Relaxed structures from a DFT study of ring-C6 adsorbed on Si-terminated NiSi2(111)

They can include metastable forms and reference structures, such as a clean host or a free molecule. Learned potentials proposed many of the starting structures, and made any amorphous part.

A slab (C6Ni36Si72), relaxed in rev-vdW-DF2 with the first 54 atoms held:
114
Lattice="11.5344 0 0 -5.7672 9.9891 0 0 0 27.5" pbc="T T F"
Si 0 2.22 6
Si 3.845 2.22 6
Si 7.69 2.22 6
Si -1.922 5.55 6
Si 1.922 5.55 6
Si 5.767 5.55 6
Si -3.845 8.879 6
Si 0 8.879 6
Si 3.845 8.879 6
Ni 1.922 1.11 6.785
Ni 5.767 1.11 6.785
Ni 9.612 1.11 6.785
Ni 0 4.44 6.785
Ni 3.845 4.44 6.785
Ni 7.69 4.44 6.785
Ni -1.922 7.769 6.785
Ni 1.922 7.769 6.785
Ni 5.767 7.769 6.785
Si 0 0 7.57
Si 3.845 0 7.57
Si 7.69 0 7.57
Si -1.922 3.33 7.57
Si 1.922 3.33 7.57
Si 5.767 3.33 7.57
Si -3.845 6.659 7.57
Si 0 6.659 7.57
Si 3.845 6.659 7.57
Si 1.922 1.11 9.139
Si 5.767 1.11 9.139
Si 9.612 1.11 9.139
Si 0 4.44 9.139
Si 3.845 4.44 9.139
Si 7.69 4.44 9.139
Si -1.922 7.769 9.139
Si 1.922 7.769 9.139
Si 5.767 7.769 9.139
Ni 0 0 9.924
Ni 3.845 0 9.924
Ni 7.69 0 9.924
Ni -1.922 3.33 9.924
Ni 1.922 3.33 9.924
Ni 5.767 3.33 9.924
Ni -3.845 6.659 9.924
Ni 0 6.659 9.924
Ni 3.845 6.659 9.924
Si 0 2.22 10.709
Si 3.845 2.22 10.709
Si 7.69 2.22 10.709
Si -1.922 5.55 10.709
Si 1.922 5.55 10.709
Si 5.767 5.55 10.709
Si -3.845 8.879 10.709
Si 0 8.879 10.709
Si 3.845 8.879 10.709
Si -1.893 3.313 12.273
Si 1.95 3.313 12.274
Si 5.797 3.299 12.276
Si -3.804 6.648 12.276
Si 0.031 6.639 12.272
Si 3.865 6.647 12.276
Si -5.739 9.974 12.274
Si -1.897 9.974 12.272
Si 1.956 9.972 12.272
Ni 5.8 5.53 13.01
Ni 0.029 8.862 13.043
Ni 0.03 2.203 13.063
Ni 3.866 2.198 13.078
Ni 7.731 2.194 13.077
Ni -1.879 5.526 13.077
Ni 1.947 5.526 13.077
Ni -3.816 8.872 13.078
Ni 3.877 8.87 13.077
Si 3.889 4.428 13.816
Si 7.715 4.425 13.812
Si 5.8 7.736 13.816
Si 1.958 1.089 13.889
Si 5.801 1.072 13.861
Si 9.646 1.087 13.89
Si 0.037 4.422 13.89
Si -1.873 7.759 13.861
Si 1.94 7.759 13.863
Si 0.049 2.191 15.394
Si 5.817 5.521 15.367
Si 0.052 8.849 15.433
Si 3.928 2.167 15.456
Si 7.708 2.166 15.457
Si -1.867 5.561 15.457
Si 1.969 5.559 15.457
Si -3.757 8.833 15.456
Si 3.86 8.834 15.457
Ni 3.944 4.436 16.098
Ni 7.694 4.437 16.095
Ni 5.82 7.685 16.097
Ni 1.995 1.068 16.221
Ni 5.818 1.07 16.187
Ni 9.643 1.069 16.226
Ni 0.051 4.434 16.226
Ni -1.863 7.745 16.187
Ni 1.969 7.743 16.19
Si 2.11 3.377 16.79
Si 9.527 3.379 16.789
Si 5.82 9.802 16.79
Si 5.819 3.32 16.915
Si -3.81 6.619 16.915
Si 3.914 6.62 16.919
Si 0.051 6.648 16.968
Si -1.857 9.951 16.961
Si 1.958 9.951 16.968
C 1.263 1.491 18.288
C 10.374 1.491 18.282
C 0.051 3.589 18.282
C 0.051 0.768 18.362
C -1.181 2.901 18.362
C 1.283 2.901 18.362

A slab (C6Ni36Si72), relaxed in rev-vdW-DF2 with the first 54 atoms held:
114
Lattice="11.5344 0 0 -5.7672 9.9891 0 0 0 27.5" pbc="T T F"
Si 0 2.22 6
Si 3.845 2.22 6
Si 7.69 2.22 6
Si -1.922 5.55 6
Si 1.922 5.55 6
Si 5.767 5.55 6
Si -3.845 8.879 6
Si 0 8.879 6
Si 3.845 8.879 6
Ni 1.922 1.11 6.785
Ni 5.767 1.11 6.785
Ni 9.612 1.11 6.785
Ni 0 4.44 6.785
Ni 3.845 4.44 6.785
Ni 7.69 4.44 6.785
Ni -1.922 7.769 6.785
Ni 1.922 7.769 6.785
Ni 5.767 7.769 6.785
Si 0 0 7.57
Si 3.845 0 7.57
Si 7.69 0 7.57
Si -1.922 3.33 7.57
Si 1.922 3.33 7.57
Si 5.767 3.33 7.57
Si -3.845 6.659 7.57
Si 0 6.659 7.57
Si 3.845 6.659 7.57
Si 1.922 1.11 9.139
Si 5.767 1.11 9.139
Si 9.612 1.11 9.139
Si 0 4.44 9.139
Si 3.845 4.44 9.139
Si 7.69 4.44 9.139
Si -1.922 7.769 9.139
Si 1.922 7.769 9.139
Si 5.767 7.769 9.139
Ni 0 0 9.924
Ni 3.845 0 9.924
Ni 7.69 0 9.924
Ni -1.922 3.33 9.924
Ni 1.922 3.33 9.924
Ni 5.767 3.33 9.924
Ni -3.845 6.659 9.924
Ni 0 6.659 9.924
Ni 3.845 6.659 9.924
Si 0 2.22 10.709
Si 3.845 2.22 10.709
Si 7.69 2.22 10.709
Si -1.922 5.55 10.709
Si 1.922 5.55 10.709
Si 5.767 5.55 10.709
Si -3.845 8.879 10.709
Si 0 8.879 10.709
Si 3.845 8.879 10.709
Si 7.715 0.002 12.272
Si -1.893 3.314 12.274
Si 1.947 3.308 12.27
Si 5.809 3.309 12.289
Si -3.811 6.626 12.29
Si 0.025 6.647 12.272
Si 3.877 6.633 12.275
Si -5.736 9.969 12.268
Si -1.898 9.972 12.274
Ni 3.873 2.199 13.049
Ni 1.951 5.531 13.046
Ni 0.027 8.875 13.034
Ni 3.87 8.868 13.012
Ni 0.028 2.184 13.059
Ni 7.742 2.211 13.087
Ni -1.886 5.529 13.063
Ni 5.803 5.516 13.091
Ni -3.811 8.851 13.085
Si 0.024 4.405 13.842
Si 5.79 7.737 13.823
Si 1.937 7.77 13.838
Si 1.96 1.093 13.857
Si 5.821 1.095 13.865
Si 9.636 1.081 13.92
Si 3.869 4.415 13.857
Si 7.737 4.41 13.926
Si -1.85 7.757 13.859
Si 3.897 8.837 15.326
Si 0.054 2.215 15.431
Si 3.874 2.177 15.419
Si -1.833 5.523 15.447
Si 1.919 5.492 15.4
Si -3.781 8.834 15.444
Si 5.818 5.487 15.512
Si 0.108 8.917 15.468
Si 7.785 2.153 15.552
Ni 5.783 1.155 16.12
Ni 1.968 7.729 16.127
Ni 5.774 7.695 16.07
Ni -1.829 7.761 16.134
Ni 1.978 1.063 16.167
Ni 0.051 4.398 16.163
Ni 3.864 4.356 16.151
Ni 7.786 4.463 16.226
Ni 9.758 1.019 16.257
Si -1.859 3.281 16.941
Si 1.96 3.272 16.911
Si 5.832 3.322 16.927
Si 0.052 6.643 16.894
Si -3.734 6.735 16.931
Si -1.827 9.979 16.888
Si 3.632 6.462 16.998
Si -5.612 9.957 16.956
Si 2.946 9.334 17.569
C 5.772 8.477 18.123
C 6.767 7.397 18.387
C 4.373 8.211 18.37
C 3.962 6.866 18.797
C 6.299 6.462 19.323
C 5.045 6.294 19.384

A slab (C6Ni36Si72), relaxed in rev-vdW-DF2 with the first 54 atoms held:
114
Lattice="11.5344 0 0 -5.7672 9.9891 0 0 0 27.5" pbc="T T F"
Si 0 2.22 6
Si 3.845 2.22 6
Si 7.69 2.22 6
Si -1.922 5.55 6
Si 1.922 5.55 6
Si 5.767 5.55 6
Si -3.845 8.879 6
Si 0 8.879 6
Si 3.845 8.879 6
Ni 1.922 1.11 6.785
Ni 5.767 1.11 6.785
Ni 9.612 1.11 6.785
Ni 0 4.44 6.785
Ni 3.845 4.44 6.785
Ni 7.69 4.44 6.785
Ni -1.922 7.769 6.785
Ni 1.922 7.769 6.785
Ni 5.767 7.769 6.785
Si 0 0 7.57
Si 3.845 0 7.57
Si 7.69 0 7.57
Si -1.922 3.33 7.57
Si 1.922 3.33 7.57
Si 5.767 3.33 7.57
Si -3.845 6.659 7.57
Si 0 6.659 7.57
Si 3.845 6.659 7.57
Si 1.922 1.11 9.139
Si 5.767 1.11 9.139
Si 9.612 1.11 9.139
Si 0 4.44 9.139
Si 3.845 4.44 9.139
Si 7.69 4.44 9.139
Si -1.922 7.769 9.139
Si 1.922 7.769 9.139
Si 5.767 7.769 9.139
Ni 0 0 9.924
Ni 3.845 0 9.924
Ni 7.69 0 9.924
Ni -1.922 3.33 9.924
Ni 1.922 3.33 9.924
Ni 5.767 3.33 9.924
Ni -3.845 6.659 9.924
Ni 0 6.659 9.924
Ni 3.845 6.659 9.924
Si 0 2.22 10.709
Si 3.845 2.22 10.709
Si 7.69 2.22 10.709
Si -1.922 5.55 10.709
Si 1.922 5.55 10.709
Si 5.767 5.55 10.709
Si -3.845 8.879 10.709
Si 0 8.879 10.709
Si 3.845 8.879 10.709
Si -1.883 3.317 12.275
Si 1.946 3.317 12.276
Si 5.799 3.313 12.266
Si -3.813 6.64 12.277
Si 0.031 6.638 12.276
Si 3.874 6.642 12.278
Si -5.736 9.947 12.278
Si -1.898 9.962 12.273
Si 1.958 9.964 12.274
Ni 0.033 2.17 13.045
Ni 3.867 2.202 13.035
Ni 7.736 2.203 13.036
Ni -1.888 5.546 13.085
Ni 1.954 5.546 13.086
Ni 5.798 5.531 13.054
Ni -3.802 8.848 13.082
Ni 0.031 8.843 13.055
Ni 3.868 8.852 13.081
Si 5.802 1.09 13.776
Si 0.033 4.39 13.806
Si 3.891 4.418 13.845
Si 7.713 4.42 13.847
Si 1.966 1.078 13.865
Si 9.641 1.079 13.866
Si 5.801 7.744 13.876
Si -1.894 7.755 13.92
Si 1.965 7.756 13.916
Si 0.05 2.12 15.421
Si 3.892 2.219 15.412
Si 7.747 2.22 15.413
Si 5.818 5.513 15.442
Si 0.05 8.849 15.41
Si -1.912 5.5 15.457
Si 2.015 5.498 15.456
Si -3.8 8.832 15.489
Si 3.903 8.834 15.487
Ni 5.82 1.093 16.024
Ni 0.052 4.307 16.079
Ni 1.981 1.07 16.172
Ni 9.657 1.07 16.174
Ni 3.906 4.404 16.166
Ni 7.732 4.406 16.169
Ni 5.818 7.737 16.179
Ni -1.887 7.753 16.279
Ni 1.991 7.751 16.27
Si 0.052 6.446 16.694
Si 5.816 3.25 16.909
Si -1.876 3.275 16.897
Si 1.977 3.275 16.896
Si 3.895 0.084 16.962
Si 7.744 0.083 16.957
Si 3.929 6.602 16.953
Si 7.704 6.605 16.957
Si -5.715 9.965 16.961
C -1.166 8.095 18.23
C 1.274 8.096 18.228
C 0.054 7.386 18.28
C -1.198 9.495 18.66
C 1.307 9.496 18.656
C 0.055 9.818 19.007

A slab (C6Ni36Si72), relaxed in rev-vdW-DF2 with the first 54 atoms held:
114
Lattice="11.5344 0 0 -5.7672 9.9891 0 0 0 27.5" pbc="T T F"
Si 0 2.22 6
Si 3.845 2.22 6
Si 7.69 2.22 6
Si -1.922 5.55 6
Si 1.922 5.55 6
Si 5.767 5.55 6
Si -3.845 8.879 6
Si 0 8.879 6
Si 3.845 8.879 6
Ni 1.922 1.11 6.785
Ni 5.767 1.11 6.785
Ni 9.612 1.11 6.785
Ni 0 4.44 6.785
Ni 3.845 4.44 6.785
Ni 7.69 4.44 6.785
Ni -1.922 7.769 6.785
Ni 1.922 7.769 6.785
Ni 5.767 7.769 6.785
Si 0 0 7.57
Si 3.845 0 7.57
Si 7.69 0 7.57
Si -1.922 3.33 7.57
Si 1.922 3.33 7.57
Si 5.767 3.33 7.57
Si -3.845 6.659 7.57
Si 0 6.659 7.57
Si 3.845 6.659 7.57
Si 1.922 1.11 9.139
Si 5.767 1.11 9.139
Si 9.612 1.11 9.139
Si 0 4.44 9.139
Si 3.845 4.44 9.139
Si 7.69 4.44 9.139
Si -1.922 7.769 9.139
Si 1.922 7.769 9.139
Si 5.767 7.769 9.139
Ni 0 0 9.924
Ni 3.845 0 9.924
Ni 7.69 0 9.924
Ni -1.922 3.33 9.924
Ni 1.922 3.33 9.924
Ni 5.767 3.33 9.924
Ni -3.845 6.659 9.924
Ni 0 6.659 9.924
Ni 3.845 6.659 9.924
Si 0 2.22 10.709
Si 3.845 2.22 10.709
Si 7.69 2.22 10.709
Si -1.922 5.55 10.709
Si 1.922 5.55 10.709
Si 5.767 5.55 10.709
Si -3.845 8.879 10.709
Si 0 8.879 10.709
Si 3.845 8.879 10.709
Si -1.903 3.334 12.291
Si 1.968 3.323 12.284
Si 5.799 3.332 12.283
Si -3.824 6.641 12.288
Si 0.031 6.626 12.288
Si 3.872 6.625 12.277
Si -5.746 9.953 12.281
Si -1.893 9.98 12.268
Si 1.955 9.981 12.272
Ni 3.882 2.214 13.047
Ni 5.787 5.542 12.998
Ni 3.865 8.848 13.045
Ni -3.821 8.877 13.039
Ni 0.035 8.864 13.04
Ni 0.03 2.202 13.054
Ni 7.728 2.217 13.068
Ni -1.9 5.534 13.084
Ni 1.959 5.51 13.094
Si 1.966 1.118 13.824
Si 5.803 1.096 13.822
Si 9.653 1.076 13.813
Si 1.951 7.736 13.843
Si -1.897 7.758 13.821
Si 0.02 4.415 13.876
Si 7.65 4.476 13.908
Si 5.794 7.691 13.891
Si 3.958 4.456 13.964
Si 0.088 2.169 15.436
Si 3.895 2.193 15.414
Si 7.773 2.185 15.41
Si 0.082 8.846 15.402
Si 3.911 8.816 15.411
Si -3.794 8.935 15.376
Si -1.872 5.539 15.493
Si 2.017 5.461 15.483
Ni 5.851 1.049 16.126
Ni 9.684 1.034 16.104
Ni 1.997 1.107 16.148
Ni 1.959 7.711 16.149
Ni -1.829 7.802 16.115
Ni 0.046 4.37 16.192
Ni 7.787 4.407 16.156
Ni 5.84 7.812 16.201
Ni 3.953 4.346 16.313
Si 5.839 5.578 16.668
Si 0.07 0.016 16.913
Si 3.916 0.005 16.871
Si 9.685 3.176 16.92
Si 0.033 6.608 16.891
Si 2.001 9.939 16.861
Si 5.93 3.09 17.026
Si 1.977 3.29 16.954
Si 3.787 6.716 17.009
Si -3.687 7.055 17.067
C 7.268 3.885 18.171
C 6.83 5.256 18.287
C 8.699 3.596 18.487
C 7.704 6.311 18.777
C -2.356 4.528 19.396
C -2.799 5.712 19.443

A slab (C6Ni36Si72), relaxed in rev-vdW-DF2 with the first 54 atoms held:
114
Lattice="11.5344 0 0 -5.7672 9.9891 0 0 0 27.5" pbc="T T F"
Si 0 2.22 6
Si 3.845 2.22 6
Si 7.69 2.22 6
Si -1.922 5.55 6
Si 1.922 5.55 6
Si 5.767 5.55 6
Si -3.845 8.879 6
Si 0 8.879 6
Si 3.845 8.879 6
Ni 1.922 1.11 6.785
Ni 5.767 1.11 6.785
Ni 9.612 1.11 6.785
Ni 0 4.44 6.785
Ni 3.845 4.44 6.785
Ni 7.69 4.44 6.785
Ni -1.922 7.769 6.785
Ni 1.922 7.769 6.785
Ni 5.767 7.769 6.785
Si 0 0 7.57
Si 3.845 0 7.57
Si 7.69 0 7.57
Si -1.922 3.33 7.57
Si 1.922 3.33 7.57
Si 5.767 3.33 7.57
Si -3.845 6.659 7.57
Si 0 6.659 7.57
Si 3.845 6.659 7.57
Si 1.922 1.11 9.139
Si 5.767 1.11 9.139
Si 9.612 1.11 9.139
Si 0 4.44 9.139
Si 3.845 4.44 9.139
Si 7.69 4.44 9.139
Si -1.922 7.769 9.139
Si 1.922 7.769 9.139
Si 5.767 7.769 9.139
Ni 0 0 9.924
Ni 3.845 0 9.924
Ni 7.69 0 9.924
Ni -1.922 3.33 9.924
Ni 1.922 3.33 9.924
Ni 5.767 3.33 9.924
Ni -3.845 6.659 9.924
Ni 0 6.659 9.924
Ni 3.845 6.659 9.924
Si 0 2.22 10.709
Si 3.845 2.22 10.709
Si 7.69 2.22 10.709
Si -1.922 5.55 10.709
Si 1.922 5.55 10.709
Si 5.767 5.55 10.709
Si -3.845 8.879 10.709
Si 0 8.879 10.709
Si 3.845 8.879 10.709
Si -1.889 3.31 12.274
Si 1.961 3.308 12.272
Si 5.801 3.317 12.273
Si -3.814 6.641 12.278
Si 0.034 6.64 12.274
Si 3.879 6.642 12.277
Si -5.735 9.968 12.277
Si -1.894 9.966 12.273
Si 1.95 9.973 12.269
Ni 3.871 8.864 13.046
Ni 0.04 2.2 13.055
Ni 3.887 2.196 13.056
Ni 7.723 2.204 13.062
Ni -1.888 5.53 13.061
Ni 1.96 5.525 13.055
Ni 5.803 5.534 13.074
Ni -3.813 8.856 13.074
Ni 0.03 8.858 13.062
Si 1.964 1.087 13.85
Si 9.652 1.088 13.845
Si 0.034 4.42 13.85
Si 3.885 4.415 13.85
Si 1.962 7.746 13.845
Si 5.813 1.083 13.861
Si 7.727 4.421 13.862
Si -1.888 7.746 13.862
Si 5.795 7.753 13.871
Si 0.072 2.219 15.441
Si 3.929 2.171 15.433
Si 7.763 2.18 15.448
Si -1.872 5.521 15.44
Si 1.959 5.487 15.441
Si 0.071 8.835 15.448
Si 3.893 8.852 15.429
Si 5.814 5.522 15.467
Si -3.797 8.852 15.467
Ni 2.006 1.097 16.144
Ni 9.7 1.077 16.14
Ni 3.898 4.374 16.144
Ni 1.995 7.71 16.14
Ni 5.857 1.058 16.169
Ni 0.038 4.418 16.164
Ni 7.74 4.405 16.167
Ni -1.867 7.743 16.167
Ni 5.795 7.753 16.17
Si -1.866 3.282 16.896
Si 1.973 3.301 16.914
Si 5.816 3.28 16.897
Si -3.773 6.618 16.907
Si 0.07 6.635 16.896
Si 2.017 9.935 16.913
Si -1.855 9.972 16.897
Si 0.109 0.053 16.975
Si 3.853 6.539 16.975
C 5.319 8.028 18.058
C 4.398 7.118 18.671
C 5.647 9.28 18.671
C 3.974 7.389 19.971
C 5.2 9.512 19.971
C 4.508 8.497 20.401
